Relaxed structures: P63/mmc TaS2(0001) on Immm V3B4(001)

9 cells of TaS2(0001) on 10 of V3B4(001), with [1-100] along [100]; the film is strained by +3.1% and +1.1% in the plane and −1.6% along its normal. The learned potential PET-MAD placed the film on the substrate, for up to three pairs of terminations. DFT then relaxed up to 6 Å on each side of the interface, with the rest of the substrate held and the rest of the film rigid, and the same atoms of each slab alone.

The interface (80 B, 36 S, 18 Ta and 60 V atoms), relaxed in r2SCAN+rVV10:
194
Lattice="-5.9343 0 0 -2.9671 -15.1093 0 0 0 35.84" pbc="T T F"
V -5.933 -13.6 6.631
V -2.966 -13.6 6.631
V -5.933 -10.578 6.631
V -2.966 -10.578 6.631
V -5.933 -7.556 6.631
V -2.966 -7.556 6.631
V -5.933 -4.535 6.631
V -2.966 -4.535 6.631
V -5.933 -1.513 6.631
V -2.966 -1.513 6.631
B -7.416 -12.093 7.15
B -4.449 -12.093 7.15
B -7.416 -9.071 7.15
B -4.449 -9.071 7.15
B -4.449 -6.049 7.15
B -1.482 -6.049 7.15
B -4.449 -3.027 7.15
B -1.482 -3.027 7.15
B -4.449 -0.005 7.15
B -1.482 -0.005 7.15
B -5.934 -12.089 8.117
B -2.967 -12.089 8.117
B -5.934 -9.067 8.117
B -2.967 -9.067 8.117
B -5.934 -6.045 8.117
B -2.967 -6.045 8.117
B -5.934 -3.023 8.117
B -2.967 -3.023 8.117
B -2.967 -0.001 8.117
B 0 -0.001 8.117
V -7.418 -13.599 9.017
V -4.451 -13.599 9.017
V -7.418 -10.577 9.017
V -4.451 -10.577 9.017
V -4.451 -7.555 9.017
V -1.484 -7.555 9.017
V -4.451 -4.533 9.017
V -1.484 -4.533 9.017
V -4.451 -1.512 9.017
V -1.484 -1.512 9.017
B -5.935 -12.089 9.848
B -2.968 -12.089 9.848
B -5.935 -9.067 9.848
B -2.968 -9.067 9.848
B -5.935 -6.045 9.848
B -2.968 -6.045 9.848
B -5.935 -3.023 9.848
B -2.968 -3.023 9.848
B -2.968 -0.001 9.848
B -0.001 -0.001 9.848
B -7.418 -12.087 10.78
B -4.451 -12.087 10.78
B -7.418 -9.066 10.78
B -4.451 -9.066 10.78
B -4.451 -6.044 10.78
B -1.484 -6.044 10.78
B -4.451 -3.022 10.78
B -1.484 -3.022 10.78
B -4.451 0 10.78
B -1.484 0 10.78
V -5.934 -13.598 11.45
V -2.967 -13.598 11.45
V -5.934 -10.576 11.45
V -2.967 -10.576 11.45
V -5.934 -7.555 11.45
V -2.967 -7.555 11.45
V -5.934 -4.533 11.45
V -2.967 -4.533 11.45
V -5.934 -1.511 11.45
V -2.967 -1.511 11.45
V -7.418 -12.087 13.089
V -4.451 -12.087 13.089
V -7.418 -9.066 13.089
V -4.451 -9.066 13.089
V -4.451 -6.044 13.089
V -1.484 -6.044 13.089
V -4.451 -3.022 13.089
V -1.484 -3.022 13.089
V -4.451 0 13.089
V -1.484 0 13.089
B -5.938 -13.598 13.76
B -2.965 -13.598 13.759
B -5.938 -10.577 13.76
B -2.965 -10.577 13.759
B -5.936 -7.555 13.757
B -2.965 -7.555 13.756
B -5.933 -4.533 13.755
B -2.966 -4.532 13.755
B -5.932 -1.511 13.756
B -2.969 -1.511 13.757
B -7.418 -13.598 14.701
B -4.452 -13.598 14.686
B -7.418 -10.577 14.702
B -4.452 -10.577 14.686
B -7.417 -7.555 14.694
B -4.45 -7.556 14.684
B -4.449 -4.533 14.687
B -1.482 -4.532 14.687
B -4.45 -1.511 14.694
B -1.483 -1.51 14.684
V -8.897 -15.107 15.548
V -2.963 -9.068 15.548
V -5.932 -6.042 15.549
V -2.962 -6.046 15.546
V -5.929 -3.019 15.546
V -2.965 -3.024 15.549
V -5.941 -12.088 15.558
V -2.964 -12.087 15.551
V -5.938 -9.065 15.554
V -2.971 -0.001 15.554
B -4.455 -13.598 16.417
B -4.455 -10.577 16.417
B -7.416 -7.552 16.439
B -4.45 -7.557 16.413
B -4.446 -4.534 16.421
B -1.479 -4.531 16.421
B -4.448 -1.514 16.439
B -1.483 -1.508 16.413
B -7.421 -13.6 16.456
B -7.421 -10.575 16.456
B -5.936 -13.603 17.332
B -2.976 -13.599 17.327
B -5.936 -10.573 17.333
B -2.976 -10.575 17.327
B -2.969 -7.557 17.317
B -5.931 -7.545 17.322
B -5.93 -4.524 17.316
B -2.962 -4.541 17.315
B -5.936 -1.509 17.317
B -2.964 -1.52 17.321
V -4.453 -12.088 17.936
V -4.452 -9.053 17.941
V -1.484 -0.012 17.941
V -1.474 -6.053 18.019
V -4.444 -6.03 17.968
V -4.441 -3.012 18.019
V -1.476 -3.035 17.968
V -7.422 -12.087 18.102
V -7.415 -9.067 18.073
V -4.448 0.002 18.072
S -7.639 -13.755 20.119
S -7.639 -10.423 20.119
S -1.691 -7.061 20.149
S -4.659 -2.008 20.149
S -4.595 -12.088 20.228
S -4.609 -8.758 20.217
S -4.635 -5.397 20.188
S -1.668 -3.671 20.188
S -1.642 -0.31 20.217
Ta -6.609 -12.089 21.69
Ta -6.612 -8.756 21.689
Ta -3.612 -7.051 21.73
Ta -6.605 -5.393 21.699
Ta -3.638 -3.676 21.699
Ta -0.645 -2.018 21.731
Ta -3.645 -0.312 21.689
Ta -3.59 -13.765 21.756
Ta -3.589 -10.412 21.756
S -7.558 -13.759 23.235
S -4.638 -12.088 23.233
S -7.558 -10.418 23.235
S -4.638 -8.731 23.224
S -1.639 -7.067 23.22
S -4.627 -5.366 23.213
S -1.66 -3.702 23.213
S -4.606 -2.001 23.22
S -1.671 -0.337 23.224
S -5.636 -13.766 26.178
S -2.669 -12.088 26.178
S -5.636 -10.409 26.178
S -2.669 -8.73 26.178
S -5.636 -7.051 26.178
S -2.669 -5.372 26.178
S -5.636 -3.693 26.178
S -2.669 -2.015 26.178
S -5.636 -0.336 26.178
Ta -3.666 -13.769 27.701
Ta -6.633 -12.091 27.701
Ta -3.666 -10.412 27.701
Ta -6.633 -8.733 27.701
Ta -3.666 -7.054 27.701
Ta -6.633 -5.375 27.701
Ta -3.666 -3.697 27.701
Ta -0.698 -2.018 27.701
Ta -3.666 -0.339 27.701
S -5.638 -13.768 29.24
S -2.671 -12.089 29.24
S -5.638 -10.41 29.24
S -2.671 -8.732 29.24
S -5.638 -7.053 29.24
S -2.671 -5.374 29.24
S -5.638 -3.695 29.24
S -2.671 -2.016 29.24
S -5.638 -0.338 29.24

The strained slab of P63/mmc TaS2(0001) alone (36 S and 18 Ta atoms), relaxed in r2SCAN+rVV10:
54
Lattice="-5.9343 0 0 -2.9671 -15.1093 0 0 0 22.4" pbc="T T F"
S -7.572 -13.759 6.646
S -4.605 -12.08 6.646
S -7.572 -10.401 6.646
S -4.605 -8.723 6.646
S -1.638 -7.044 6.646
S -4.604 -5.365 6.646
S -1.638 -3.687 6.646
S -4.606 -2.007 6.646
S -1.637 -0.328 6.646
Ta -3.606 -13.76 8.182
Ta -6.573 -12.082 8.182
Ta -3.606 -10.405 8.182
Ta -6.572 -8.725 8.182
Ta -3.607 -7.047 8.182
Ta -6.572 -5.368 8.181
Ta -3.606 -3.688 8.181
Ta -0.64 -2.01 8.181
Ta -3.604 -0.332 8.181
S -7.573 -13.761 9.709
S -4.606 -12.081 9.71
S -7.573 -10.402 9.71
S -4.606 -8.724 9.71
S -1.64 -7.045 9.709
S -4.606 -5.366 9.709
S -1.639 -3.688 9.709
S -4.607 -2.008 9.709
S -1.638 -0.329 9.71
S -5.633 -13.753 12.69
S -2.666 -12.074 12.69
S -5.633 -10.396 12.69
S -2.666 -8.717 12.69
S -5.633 -7.038 12.69
S -2.666 -5.359 12.69
S -5.633 -3.68 12.69
S -2.666 -2.002 12.69
S -5.633 -0.323 12.69
Ta -3.662 -13.756 14.213
Ta -6.629 -12.078 14.213
Ta -3.662 -10.399 14.213
Ta -6.629 -8.72 14.213
Ta -3.662 -7.041 14.213
Ta -6.629 -5.362 14.213
Ta -3.662 -3.683 14.213
Ta -0.695 -2.005 14.213
Ta -3.662 -0.326 14.213
S -5.635 -13.755 15.752
S -2.668 -12.076 15.752
S -5.635 -10.397 15.752
S -2.668 -8.718 15.752
S -5.635 -7.04 15.752
S -2.668 -5.361 15.752
S -5.635 -3.682 15.752
S -2.668 -2.003 15.752
S -5.635 -0.324 15.752
